Relaxed structures from a DFT study of these cases:
- 3-hexyne adsorbed on bare C54-TiSi2(001)
- the reaction hexyne → C6H9* + H* (by C-H scission; hexyne = 3-hexyne) on bare C54-TiSi2(001)

They can include metastable forms and reference structures, such as a clean host or a free molecule. Learned potentials proposed many of the starting structures, and made any amorphous part.

A slab (C6H10Si64Ti32), relaxed in r2SCAN+rVV10 with the first 48 atoms held:
112
Lattice="12.5473 0 0 -1.763 12.492 0 0 0 27.5" pbc="T T F"
Si 4.962 0.254 6
Ti 2.242 0.781 6
Si 12.07 1.307 6
Si 9.447 1.816 6
Ti 6.727 2.342 6
Si 4.008 2.869 6
Si 1.384 3.377 6
Ti 11.212 3.904 6
Si 8.493 4.43 6
Si 5.869 4.939 6
Ti 3.15 5.465 6
Si 0.43 5.992 6
Si 10.354 6.5 6
Ti 7.634 7.027 6
Si 4.915 7.553 6
Si 2.292 8.062 6
Ti -0.428 8.588 6
Si 9.4 9.115 6
Si 6.776 9.623 6
Ti 4.057 10.15 6
Si 1.338 10.676 6
Si -1.286 11.184 6
Ti 8.542 11.711 6
Si 5.822 12.238 6
Ti 0 0 8.127
Si 9.828 0.527 8.127
Si 7.204 1.035 8.127
Ti 4.485 1.562 8.127
Si 1.765 2.088 8.127
Si 11.689 2.596 8.127
Ti 8.97 3.123 8.127
Si 6.25 3.65 8.127
Si 3.627 4.158 8.127
Ti 0.907 4.684 8.127
Si 10.735 5.211 8.127
Si 8.112 5.719 8.127
Ti 5.392 6.246 8.127
Si 2.673 6.773 8.127
Si 0.049 7.281 8.127
Ti 9.877 7.808 8.127
Si 7.158 8.334 8.127
Si 4.534 8.842 8.127
Ti 1.814 9.369 8.127
Si -0.905 9.896 8.127
Si 9.019 10.404 8.127
Ti 6.299 10.93 8.127
Si 3.58 11.457 8.127
Si 0.956 11.965 8.127
Ti 2.711 3.124 10.235
Ti -0.875 6.247 10.232
Ti 8.084 9.37 10.24
Ti 4.507 12.488 10.242
Si 3.526 0.581 10.289
Si 0.918 1.063 10.296
Si 8.043 2.065 10.277
Si 5.434 2.544 10.288
Si -0.047 3.679 10.323
Si 9.899 4.165 10.268
Ti 7.192 4.679 10.339
Si 4.491 5.179 10.257
Si 1.853 5.662 10.292
Si 8.932 6.824 10.282
Si 6.301 7.318 10.258
Ti 3.604 7.806 10.335
Si 0.913 8.292 10.258
Si 10.826 8.799 10.281
Si 5.353 9.943 10.292
Si 2.722 10.433 10.259
Ti 0.027 10.922 10.311
Si 9.865 11.45 10.264
Si 7.254 11.926 10.295
Ti 10.75 1.564 10.385
Ti 8.513 0.712 12.406
Si 5.811 1.209 12.433
Si 3.119 1.914 12.438
Si 7.768 3.21 12.411
Ti 5.016 3.86 12.387
Si 2.257 4.314 12.447
Si -0.534 5.036 12.43
Ti 9.333 5.494 12.369
Si 6.636 6.187 12.372
Si 4.115 6.29 12.377
Ti 1.423 6.971 12.389
Si 11.196 7.447 12.433
Si 8.568 8.186 12.45
Ti 5.793 8.64 12.389
Si 3.088 9.324 12.383
Si 0.555 9.428 12.369
Ti 10.438 10.134 12.377
Si 7.753 10.587 12.449
Ti 2.17 11.747 12.39
Si -0.535 12.337 12.385
Si 11.269 0.129 12.502
Ti 0.393 2.353 12.491
Si 10.305 3.048 12.529
Si 4.902 11.281 12.455
C 11.349 1.041 14.163
C 11.01 2.38 14.16
H 10.468 4.154 15.232
H 0.373 4.303 15.155
H 10.591 11.93 15.174
C 11.678 0.268 15.415
C 11.045 3.238 15.408
H 8.128 11.521 15.353
C -0.101 3.638 15.879
H 0.551 2.772 16.005
C 8.632 12.201 16.043
H 12.199 0.89 16.148
H 10.53 2.703 16.214
H 9.698 0.512 16.291
H -0.151 4.163 16.836
H 8.855 11.649 16.958

A slab (C6H10Si64Ti32), relaxed in r2SCAN+rVV10 with the first 48 atoms held:
112
Lattice="12.5473 0 0 -1.763 12.492 0 0 0 27.5" pbc="T T F"
Si 4.962 0.254 6
Ti 2.242 0.781 6
Si 12.07 1.307 6
Si 9.447 1.816 6
Ti 6.727 2.342 6
Si 4.008 2.869 6
Si 1.384 3.377 6
Ti 11.212 3.904 6
Si 8.493 4.43 6
Si 5.869 4.939 6
Ti 3.15 5.465 6
Si 0.43 5.992 6
Si 10.354 6.5 6
Ti 7.634 7.027 6
Si 4.915 7.553 6
Si 2.292 8.062 6
Ti -0.428 8.588 6
Si 9.4 9.115 6
Si 6.776 9.623 6
Ti 4.057 10.15 6
Si 1.338 10.676 6
Si -1.286 11.184 6
Ti 8.542 11.711 6
Si 5.822 12.238 6
Ti 0 0 8.127
Si 9.828 0.527 8.127
Si 7.204 1.035 8.127
Ti 4.485 1.562 8.127
Si 1.765 2.088 8.127
Si 11.689 2.596 8.127
Ti 8.97 3.123 8.127
Si 6.25 3.65 8.127
Si 3.627 4.158 8.127
Ti 0.907 4.684 8.127
Si 10.735 5.211 8.127
Si 8.112 5.719 8.127
Ti 5.392 6.246 8.127
Si 2.673 6.773 8.127
Si 0.049 7.281 8.127
Ti 9.877 7.808 8.127
Si 7.158 8.334 8.127
Si 4.534 8.842 8.127
Ti 1.814 9.369 8.127
Si -0.905 9.896 8.127
Si 9.019 10.404 8.127
Ti 6.299 10.93 8.127
Si 3.58 11.457 8.127
Si 0.956 11.965 8.127
Ti 11.647 6.249 10.237
Ti 8.107 9.366 10.237
Si 3.543 0.579 10.316
Si 0.918 1.055 10.27
Si 8.052 2.068 10.27
Si 5.427 2.545 10.317
Ti 2.698 3.142 10.276
Si -0.042 3.712 10.286
Si 9.869 4.201 10.257
Ti 7.177 4.693 10.327
Si 4.475 5.195 10.271
Si 1.845 5.697 10.267
Si 8.922 6.821 10.281
Si 6.303 7.313 10.256
Ti 3.603 7.808 10.314
Si 0.904 8.302 10.256
Si 10.832 8.794 10.281
Si 5.362 9.918 10.267
Si 2.732 10.42 10.271
Ti 0.03 10.922 10.327
Si 9.885 11.414 10.257
Si 7.248 11.903 10.285
Ti 4.508 12.473 10.276
Ti 10.758 1.561 10.353
Si 11.331 0.015 12.399
Ti 8.675 0.763 12.382
Ti 0.295 2.36 12.382
Si 10.186 3.108 12.399
Si 7.675 3.199 12.398
Ti 4.923 3.851 12.402
Si 2.06 4.442 12.375
Ti 9.326 5.525 12.384
Si 6.638 6.186 12.369
Si 4.11 6.353 12.397
Ti 1.41 6.999 12.404
Ti 5.797 8.616 12.405
Si 3.097 9.263 12.397
Si 0.569 9.429 12.369
Ti 10.428 10.09 12.384
Si 5.146 11.173 12.375
Ti 2.284 11.764 12.401
Si -0.468 12.416 12.398
Si 6.08 1.136 12.542
Si 2.89 1.989 12.542
Si -0.507 5.061 12.454
Si 11.226 7.43 12.451
Si 8.527 8.185 12.45
Si 7.713 10.555 12.454
C 4.671 0.849 13.755
C 4.299 2.274 13.755
H 4.712 4.305 14.436
H 2.495 11.31 14.436
C 4.519 3.268 14.862
C 2.687 12.347 14.862
H 2.373 0.354 15.242
H 6.596 2.769 15.242
H 3.594 3.456 15.42
H 3.612 12.159 15.42
C 3.292 0.177 15.803
C 5.677 2.946 15.803
H 3.503 1.072 16.389
H 5.465 2.052 16.39
H 5.853 3.773 16.493
H 1.354 11.844 16.494

A slab (C6H10Si64Ti32), relaxed in r2SCAN+rVV10 with the first 48 atoms held:
112
Lattice="12.5473 0 0 -1.763 12.492 0 0 0 27.5" pbc="T T F"
Si 4.962 0.254 6
Ti 2.242 0.781 6
Si 12.07 1.307 6
Si 9.447 1.816 6
Ti 6.727 2.342 6
Si 4.008 2.869 6
Si 1.384 3.377 6
Ti 11.212 3.904 6
Si 8.493 4.43 6
Si 5.869 4.939 6
Ti 3.15 5.465 6
Si 0.43 5.992 6
Si 10.354 6.5 6
Ti 7.634 7.027 6
Si 4.915 7.553 6
Si 2.292 8.062 6
Ti -0.428 8.588 6
Si 9.4 9.115 6
Si 6.776 9.623 6
Ti 4.057 10.15 6
Si 1.338 10.676 6
Si -1.286 11.184 6
Ti 8.542 11.711 6
Si 5.822 12.238 6
Ti 0 0 8.127
Si 9.828 0.527 8.127
Si 7.204 1.035 8.127
Ti 4.485 1.562 8.127
Si 1.765 2.088 8.127
Si 11.689 2.596 8.127
Ti 8.97 3.123 8.127
Si 6.25 3.65 8.127
Si 3.627 4.158 8.127
Ti 0.907 4.684 8.127
Si 10.735 5.211 8.127
Si 8.112 5.719 8.127
Ti 5.392 6.246 8.127
Si 2.673 6.773 8.127
Si 0.049 7.281 8.127
Ti 9.877 7.808 8.127
Si 7.158 8.334 8.127
Si 4.534 8.842 8.127
Ti 1.814 9.369 8.127
Si -0.905 9.896 8.127
Si 9.019 10.404 8.127
Ti 6.299 10.93 8.127
Si 3.58 11.457 8.127
Si 0.956 11.965 8.127
Ti 6.258 -0.001 10.235
Ti 2.7 3.127 10.242
Ti -0.877 6.245 10.24
Ti 8.082 9.369 10.233
Si 3.535 0.579 10.288
Si 0.926 1.058 10.278
Si 8.051 2.06 10.296
Si 5.444 2.542 10.29
Si -0.047 3.689 10.296
Si 9.889 4.167 10.263
Ti 7.18 4.693 10.311
Si 4.485 5.182 10.26
Si 1.854 5.67 10.292
Si 8.927 6.818 10.281
Si 6.293 7.324 10.257
Ti 3.602 7.809 10.336
Si 0.907 8.295 10.257
Si 10.821 8.791 10.282
Si 5.353 9.953 10.292
Si 2.715 10.436 10.257
Ti 0.015 10.935 10.339
Si 9.856 11.449 10.267
Si 7.254 11.936 10.323
Ti 10.766 1.56 10.383
Si 5.855 1.208 12.44
Si 3.152 1.916 12.437
Ti 0.452 2.408 12.408
Si 7.74 3.276 12.385
Ti 5.035 3.867 12.391
Si -0.55 5.03 12.45
Ti 9.315 5.481 12.375
Si 6.65 6.19 12.369
Si 4.119 6.291 12.383
Ti 1.413 6.972 12.388
Si 11.186 7.43 12.449
Si 8.557 8.168 12.434
Ti 5.783 8.644 12.389
Si 3.09 9.326 12.38
Si 0.568 9.424 12.372
Ti 10.421 10.121 12.369
Si 7.738 10.581 12.43
Si 4.953 11.304 12.446
Ti 2.189 11.756 12.387
Si -0.559 12.402 12.411
Si 11.218 0.079 12.523
Ti 8.582 0.772 12.491
Si 10.252 2.996 12.495
Si 2.303 4.328 12.458
C 10.524 0.751 14.157
C 10.193 2.092 14.161
H 9.225 3.714 15.177
H 6.838 11.343 15.155
H 9.295 11.465 15.226
H 11.696 4.076 15.341
C 9.886 2.871 15.414
C 8.727 12.385 15.406
C 7.323 11.998 15.881
H 8.445 0.379 16.016
C 11.183 3.406 16.035
H 11.012 0.423 16.21
H 9.357 2.26 16.151
H 11.866 2.59 16.28
H 7.372 11.466 16.834
H 10.976 3.963 16.951

A slab (C6H10Si64Ti32), relaxed in r2SCAN+rVV10 with the first 48 atoms held:
112
Lattice="12.5473 0 0 -1.763 12.492 0 0 0 27.5" pbc="T T F"
Si 4.962 0.254 6
Ti 2.242 0.781 6
Si 12.07 1.307 6
Si 9.447 1.816 6
Ti 6.727 2.342 6
Si 4.008 2.869 6
Si 1.384 3.377 6
Ti 11.212 3.904 6
Si 8.493 4.43 6
Si 5.869 4.939 6
Ti 3.15 5.465 6
Si 0.43 5.992 6
Si 10.354 6.5 6
Ti 7.634 7.027 6
Si 4.915 7.553 6
Si 2.292 8.062 6
Ti -0.428 8.588 6
Si 9.4 9.115 6
Si 6.776 9.623 6
Ti 4.057 10.15 6
Si 1.338 10.676 6
Si -1.286 11.184 6
Ti 8.542 11.711 6
Si 5.822 12.238 6
Ti 0 0 8.127
Si 9.828 0.527 8.127
Si 7.204 1.035 8.127
Ti 4.485 1.562 8.127
Si 1.765 2.088 8.127
Si 11.689 2.596 8.127
Ti 8.97 3.123 8.127
Si 6.25 3.65 8.127
Si 3.627 4.158 8.127
Ti 0.907 4.684 8.127
Si 10.735 5.211 8.127
Si 8.112 5.719 8.127
Ti 5.392 6.246 8.127
Si 2.673 6.773 8.127
Si 0.049 7.281 8.127
Ti 9.877 7.808 8.127
Si 7.158 8.334 8.127
Si 4.534 8.842 8.127
Ti 1.814 9.369 8.127
Si -0.905 9.896 8.127
Si 9.019 10.404 8.127
Ti 6.299 10.93 8.127
Si 3.58 11.457 8.127
Si 0.956 11.965 8.127
Ti 11.646 6.251 10.237
Ti 8.104 9.367 10.238
Si 3.538 0.574 10.294
Si 0.916 1.054 10.272
Si 8.053 2.067 10.27
Si 5.426 2.535 10.337
Ti 2.699 3.136 10.29
Si -0.042 3.714 10.286
Si 9.867 4.201 10.257
Ti 7.177 4.691 10.329
Si 4.474 5.195 10.264
Si 1.841 5.701 10.262
Si 8.922 6.821 10.281
Si 6.301 7.318 10.254
Ti 3.599 7.814 10.324
Si 0.899 8.304 10.254
Si 10.829 8.796 10.281
Si 5.36 9.923 10.267
Si 2.73 10.421 10.268
Ti 0.029 10.924 10.33
Si 9.883 11.414 10.257
Si 7.247 11.904 10.287
Ti 4.505 12.474 10.268
Ti 10.76 1.562 10.352
Si 11.323 0.011 12.4
Ti 8.684 0.764 12.387
Ti 0.295 2.36 12.381
Si 10.179 3.103 12.396
Si 7.659 3.185 12.396
Ti 4.906 3.881 12.399
Si 2.026 4.446 12.357
Ti 9.327 5.523 12.384
Si 6.649 6.195 12.362
Si 4.127 6.353 12.397
Ti 1.412 7.003 12.397
Ti 5.795 8.623 12.398
Si 3.088 9.283 12.403
Si 0.568 9.428 12.369
Ti 10.425 10.09 12.384
Si 5.138 11.184 12.377
Ti 2.274 11.782 12.374
Si -0.486 12.419 12.404
Si 6.101 1.091 12.549
Si -0.514 5.063 12.458
Si 11.224 7.432 12.453
Si 8.526 8.185 12.452
Si 7.711 10.551 12.457
Si 2.907 1.95 12.56
C 4.607 0.934 13.721
C 4.235 2.365 13.839
H 2.365 11.386 14.401
C 2.563 12.424 14.811
H 3.448 3.884 15.143
H 5.879 4.358 15.084
C 4.143 3.039 15.197
H 3.385 0.202 15.306
H 4.605 11.947 15.356
H 6.251 2.742 15.672
C 5.502 3.536 15.703
C 3.668 12.215 15.847
H 3.711 2.348 15.934
H 5.594 0.641 16.414
H 3.402 11.42 16.547
H 5.432 3.907 16.728

A slab (C6H10Si64Ti32), relaxed in r2SCAN+rVV10 with the first 48 atoms held:
112
Lattice="12.5473 0 0 -1.763 12.492 0 0 0 27.5" pbc="T T F"
Si 4.962 0.254 6
Ti 2.242 0.781 6
Si 12.07 1.307 6
Si 9.447 1.816 6
Ti 6.727 2.342 6
Si 4.008 2.869 6
Si 1.384 3.377 6
Ti 11.212 3.904 6
Si 8.493 4.43 6
Si 5.869 4.939 6
Ti 3.15 5.465 6
Si 0.43 5.992 6
Si 10.354 6.5 6
Ti 7.634 7.027 6
Si 4.915 7.553 6
Si 2.292 8.062 6
Ti -0.428 8.588 6
Si 9.4 9.115 6
Si 6.776 9.623 6
Ti 4.057 10.15 6
Si 1.338 10.676 6
Si -1.286 11.184 6
Ti 8.542 11.711 6
Si 5.822 12.238 6
Ti 0 0 8.127
Si 9.828 0.527 8.127
Si 7.204 1.035 8.127
Ti 4.485 1.562 8.127
Si 1.765 2.088 8.127
Si 11.689 2.596 8.127
Ti 8.97 3.123 8.127
Si 6.25 3.65 8.127
Si 3.627 4.158 8.127
Ti 0.907 4.684 8.127
Si 10.735 5.211 8.127
Si 8.112 5.719 8.127
Ti 5.392 6.246 8.127
Si 2.673 6.773 8.127
Si 0.049 7.281 8.127
Ti 9.877 7.808 8.127
Si 7.158 8.334 8.127
Si 4.534 8.842 8.127
Ti 1.814 9.369 8.127
Si -0.905 9.896 8.127
Si 9.019 10.404 8.127
Ti 6.299 10.93 8.127
Si 3.58 11.457 8.127
Si 0.956 11.965 8.127
Ti 11.647 6.25 10.237
Ti 8.107 9.365 10.236
Si 3.543 0.572 10.311
Si 0.919 1.048 10.276
Si 8.053 2.072 10.274
Si 5.423 2.542 10.325
Ti 2.697 3.139 10.281
Si -0.042 3.714 10.284
Si 9.868 4.204 10.257
Ti 7.177 4.692 10.325
Si 4.473 5.197 10.274
Si 1.842 5.703 10.259
Si 8.921 6.821 10.281
Si 6.303 7.312 10.258
Ti 3.602 7.807 10.315
Si 0.9 8.306 10.256
Si 10.832 8.795 10.281
Si 5.362 9.917 10.267
Si 2.735 10.417 10.27
Ti 0.03 10.921 10.322
Si 9.885 11.412 10.258
Si 7.251 11.902 10.285
Ti 4.511 12.472 10.271
Ti 10.761 1.562 10.356
Si 2.052 4.456 12.349
Si 11.343 0.012 12.401
Ti 8.688 0.764 12.382
Ti 0.283 2.355 12.373
Si 10.175 3.113 12.4
Si 7.663 3.202 12.406
Ti 4.918 3.849 12.411
Ti 9.324 5.528 12.385
Si 6.633 6.182 12.369
Si 4.111 6.355 12.404
Ti 1.411 7.004 12.402
Si 11.228 7.432 12.449
Ti 5.795 8.618 12.407
Si 3.096 9.262 12.399
Si 0.569 9.438 12.368
Ti 10.432 10.09 12.387
Si 5.153 11.179 12.37
Ti 2.285 11.769 12.4
Si -0.461 12.405 12.411
Si 6.093 1.142 12.529
Si -0.51 5.057 12.456
Si 8.526 8.187 12.451
Si 7.718 10.556 12.452
Si 2.882 1.967 12.555
C 4.694 0.867 13.747
C 4.24 2.276 13.787
H 4.935 4.254 14.431
H 2.524 11.301 14.379
C 2.775 12.322 14.827
C 4.532 3.276 14.865
H 2.563 4.138 15.148
H 3.738 12.086 15.294
H 2.545 0.451 15.416
H 5.373 2.915 15.468
C 3.375 3.733 15.755
C 3.476 0.12 15.88
H 2.977 2.898 16.33
H 3.703 4.51 16.448
H 1.503 11.72 16.472
H 3.818 0.903 16.557

A slab (C6H10Si64Ti32), relaxed in r2SCAN+rVV10 with the first 48 atoms held:
112
Lattice="12.5473 0 0 -1.763 12.492 0 0 0 27.5" pbc="T T F"
Si 4.962 0.254 6
Ti 2.242 0.781 6
Si 12.07 1.307 6
Si 9.447 1.816 6
Ti 6.727 2.342 6
Si 4.008 2.869 6
Si 1.384 3.377 6
Ti 11.212 3.904 6
Si 8.493 4.43 6
Si 5.869 4.939 6
Ti 3.15 5.465 6
Si 0.43 5.992 6
Si 10.354 6.5 6
Ti 7.634 7.027 6
Si 4.915 7.553 6
Si 2.292 8.062 6
Ti -0.428 8.588 6
Si 9.4 9.115 6
Si 6.776 9.623 6
Ti 4.057 10.15 6
Si 1.338 10.676 6
Si -1.286 11.184 6
Ti 8.542 11.711 6
Si 5.822 12.238 6
Ti 0 0 8.127
Si 9.828 0.527 8.127
Si 7.204 1.035 8.127
Ti 4.485 1.562 8.127
Si 1.765 2.088 8.127
Si 11.689 2.596 8.127
Ti 8.97 3.123 8.127
Si 6.25 3.65 8.127
Si 3.627 4.158 8.127
Ti 0.907 4.684 8.127
Si 10.735 5.211 8.127
Si 8.112 5.719 8.127
Ti 5.392 6.246 8.127
Si 2.673 6.773 8.127
Si 0.049 7.281 8.127
Ti 9.877 7.808 8.127
Si 7.158 8.334 8.127
Si 4.534 8.842 8.127
Ti 1.814 9.369 8.127
Si -0.905 9.896 8.127
Si 9.019 10.404 8.127
Ti 6.299 10.93 8.127
Si 3.58 11.457 8.127
Si 0.956 11.965 8.127
Si 9.87 4.222 10.249
Ti 11.658 6.25 10.237
Ti 8.096 9.365 10.237
Si 9.884 11.393 10.25
Si 3.55 0.568 10.322
Si 0.905 1.026 10.267
Ti 10.759 1.562 10.337
Si 8.066 2.097 10.266
Si 5.421 2.556 10.322
Ti 2.701 3.128 10.262
Si -0.044 3.717 10.277
Ti 7.18 4.691 10.319
Si 4.484 5.176 10.284
Si 1.856 5.676 10.275
Si 8.926 6.824 10.28
Si 6.307 7.308 10.26
Si 0.9 8.306 10.259
Si 10.827 8.791 10.28
Si 5.35 9.939 10.277
Si 2.723 10.438 10.282
Ti 0.028 10.924 10.32
Si 7.25 11.898 10.276
Ti 4.504 12.487 10.264
Ti 3.603 7.806 10.362
Ti 8.743 0.793 12.342
Ti 0.228 2.33 12.343
Si 6.2 1.257 12.42
Si 2.773 1.869 12.417
Si 10.188 3.137 12.384
Si 7.724 3.245 12.434
Ti 4.959 3.825 12.434
Si 2.039 4.368 12.392
Ti 9.342 5.549 12.39
Si 6.664 6.175 12.386
Si 4.161 6.282 12.416
Ti 1.447 7.001 12.38
Ti 5.758 8.613 12.381
Si 3.042 9.329 12.414
Si 0.54 9.437 12.384
Ti 10.412 10.066 12.391
Si 5.167 11.249 12.396
Ti 2.243 11.78 12.428
Si -0.516 12.371 12.438
Si 9.568 12.479 12.384
Si -0.482 5.066 12.462
Si 11.278 7.424 12.459
Si 8.474 8.192 12.46
Si 7.687 10.549 12.462
C 5.174 1.453 13.96
C 3.807 1.733 13.959
H 2.004 1.628 15.117
H 6.981 1.585 15.108
H 2.6 4.024 15.147
H 4.621 11.679 15.163
C 5.932 1.308 15.27
C 3.054 1.903 15.27
C 3.116 3.332 15.816
C 4.114 12.378 15.833
H 4.147 3.679 15.918
H 3.445 1.212 16.021
H 5.542 2.007 16.014
H 3.084 12.032 15.952
H 2.642 3.392 16.798
H 4.601 12.327 16.809

A slab (C6H10Si64Ti32), relaxed in r2SCAN+rVV10 with the first 48 atoms held:
112
Lattice="12.5473 0 0 -1.763 12.492 0 0 0 27.5" pbc="T T F"
Si 4.962 0.254 6
Ti 2.242 0.781 6
Si 12.07 1.307 6
Si 9.447 1.816 6
Ti 6.727 2.342 6
Si 4.008 2.869 6
Si 1.384 3.377 6
Ti 11.212 3.904 6
Si 8.493 4.43 6
Si 5.869 4.939 6
Ti 3.15 5.465 6
Si 0.43 5.992 6
Si 10.354 6.5 6
Ti 7.634 7.027 6
Si 4.915 7.553 6
Si 2.292 8.062 6
Ti -0.428 8.588 6
Si 9.4 9.115 6
Si 6.776 9.623 6
Ti 4.057 10.15 6
Si 1.338 10.676 6
Si -1.286 11.184 6
Ti 8.542 11.711 6
Si 5.822 12.238 6
Ti 0 0 8.127
Si 9.828 0.527 8.127
Si 7.204 1.035 8.127
Ti 4.485 1.562 8.127
Si 1.765 2.088 8.127
Si 11.689 2.596 8.127
Ti 8.97 3.123 8.127
Si 6.25 3.65 8.127
Si 3.627 4.158 8.127
Ti 0.907 4.684 8.127
Si 10.735 5.211 8.127
Si 8.112 5.719 8.127
Ti 5.392 6.246 8.127
Si 2.673 6.773 8.127
Si 0.049 7.281 8.127
Ti 9.877 7.808 8.127
Si 7.158 8.334 8.127
Si 4.534 8.842 8.127
Ti 1.815 9.369 8.127
Si -0.905 9.896 8.127
Si 9.019 10.404 8.127
Ti 6.299 10.931 8.127
Si 3.58 11.457 8.127
Si 0.956 11.965 8.127
Ti 2.684 3.134 10.232
Si 4.465 5.206 10.244
Ti 11.663 6.252 10.239
Ti 8.091 9.369 10.244
Si 3.542 0.575 10.314
Si 0.909 1.061 10.261
Ti 10.755 1.573 10.347
Si 8.063 2.075 10.27
Si 5.413 2.577 10.262
Si -0.041 3.705 10.291
Si 9.883 4.203 10.257
Ti 7.182 4.687 10.336
Si 1.841 5.69 10.289
Si 8.929 6.825 10.292
Si 6.318 7.299 10.256
Ti 3.601 7.796 10.281
Si 0.899 8.302 10.262
Si 10.825 8.797 10.29
Si 5.36 9.905 10.271
Si 2.728 10.417 10.277
Ti 0.018 10.926 10.333
Si 9.882 11.424 10.259
Si 7.25 11.904 10.28
Ti 6.276 0.006 10.396
Ti 8.663 0.76 12.342
Ti 4.989 3.911 12.342
Si 3.155 9.239 12.34
Si 11.332 0.059 12.379
Si 3.188 1.948 12.424
Ti 0.395 2.395 12.387
Si 10.226 3.107 12.387
Si 7.684 3.155 12.418
Si 2.264 4.348 12.415
Si -0.472 5.049 12.449
Ti 9.347 5.523 12.391
Si 6.624 6.148 12.363
Si 4.092 6.359 12.358
Ti 1.409 6.984 12.409
Si 11.233 7.447 12.444
Si 8.543 8.193 12.444
Ti 5.788 8.594 12.402
Si 0.589 9.439 12.381
Ti 10.425 10.121 12.39
Si 7.603 10.577 12.446
Ti 2.276 11.73 12.434
Si -0.451 12.463 12.383
Si 4.988 11.102 12.526
Si 5.68 1.4 12.58
C 5.358 0.383 14.145
C 4.14 11.595 14.137
H 4.897 8.791 14.634
H 3.981 1.733 15.085
H 6.133 9.94 15.238
C 4.752 1.012 15.377
C 5.121 9.563 15.393
C 4.088 10.687 15.357
H 3.084 10.258 15.466
H 6.274 2.539 15.604
H 4.252 0.259 15.996
C 5.82 1.741 16.198
H 4.236 11.306 16.249
H 5.094 9.037 16.349
H 6.622 1.063 16.5
H 5.39 2.186 17.098
